Relaxed point defects in CeAl2N3 (Cmc21)

Each is one defect in a periodic cell, named by the atoms that it adds and removes. Nearby atoms may have rearranged, and its site needn't be the most stable one. Unless it was free, the lattice is the bulk crystal's, which may come from another functional.

One N vacancy (Al32Ce16N47), relaxed in r2SCAN:
95
Lattice="-0.0007 -11.5661 0 5.1108 2.8918 10.56 0.0007 11.5661 21.12" pbc="T T T"
Ce 0.003 -7.431 2.484
N -0.001 -4.316 2.469
Ce 0.003 -1.789 2.5
N 2.113 -5.028 4.508
N 2.04 0.772 4.525
N 0.002 -7.261 5.096
N 0 -1.562 5.11
Ce 0 -4.09 5.163
Al 1.822 -6.717 5.292
Al 1.798 -0.945 5.293
N 2.096 -6.528 7.149
N 3.008 -3.63 7.14
N 2.091 -0.739 7.148
N 3.018 2.144 7.148
N 0.003 1.53 7.734
N 0.001 -4.284 7.756
Ce 0.008 -1.733 7.791
Al 3.287 -7.732 7.925
Al 1.828 -4.834 7.931
Al 3.287 -1.939 7.924
Al 1.819 0.95 7.936
N 2.115 -5.035 9.787
N 2.999 -2.134 9.782
N 2.086 0.76 9.794
N 3.022 3.64 9.786
Ce 0.006 -4.069 10.421
N 0.013 4.302 10.41
Al 1.838 -6.721 10.572
Al 3.291 -3.821 10.563
Al 1.81 -0.934 10.572
Al 3.304 1.947 10.567
N 3.019 -3.632 12.426
N 2.092 -0.746 12.434
N 3.022 2.123 12.431
N 2.162 5.039 12.429
N 0.012 -4.285 13.018
Ce 0.003 -1.72 13.051
Al 1.834 -4.836 13.212
Al 3.284 -1.943 13.215
Al 1.804 0.941 13.217
Al 3.256 3.782 13.233
N 2.999 -2.134 15.067
N 2.081 0.766 15.074
N 3.059 3.649 15.081
N 2.117 6.533 15.065
N 0.013 4.289 15.659
Ce 0.014 7.503 15.7
Al 3.291 -3.821 15.85
Al 1.803 -0.935 15.845
Ce 5.104 4.682 15.794
Al 1.83 4.847 15.844
Al 3.311 1.935 15.854
N 2.087 -0.744 17.705
N 3.03 2.143 17.71
N 2.121 5.042 17.697
N 3.014 7.941 17.706
N 0 1.531 18.336
Ce 0.006 4.111 18.318
N 0.004 7.274 18.307
Ce 5.108 7.007 18.379
Al 3.285 -1.935 18.494
Al 1.824 0.947 18.482
Al 3.298 3.835 18.493
Al 1.831 6.732 18.485
N 2.085 0.755 20.345
N 3.014 3.642 20.349
N 2.121 6.536 20.342
N 3.014 9.435 20.353
N 0 10.036 20.943
N 5.1 1.387 20.965
N 0.005 4.307 20.955
Ce 5.11 4.625 20.985
Ce 0.003 7.484 20.963
Al 1.805 -0.938 21.126
Al 3.282 1.95 21.128
Al 1.828 4.851 21.125
Al 3.295 7.746 21.136
N 2.958 2.15 22.988
N 2.095 5.042 22.988
N 3.011 7.933 22.994
N 2.092 10.809 22.991
N 5.101 4.406 23.579
Ce 5.107 6.971 23.614
Al 1.853 0.903 23.795
Al 3.284 3.84 23.775
Al 1.826 6.731 23.777
Al 3.304 9.62 23.774
N 3.01 3.644 25.631
N 3.021 9.447 25.629
N 5.096 1.376 26.21
Ce 5.1 4.625 26.263
Al 3.286 1.954 26.41
Al 3.297 7.748 26.402
Ce 5.109 12.726 28.898
Ce 5.11 4.658 31.442
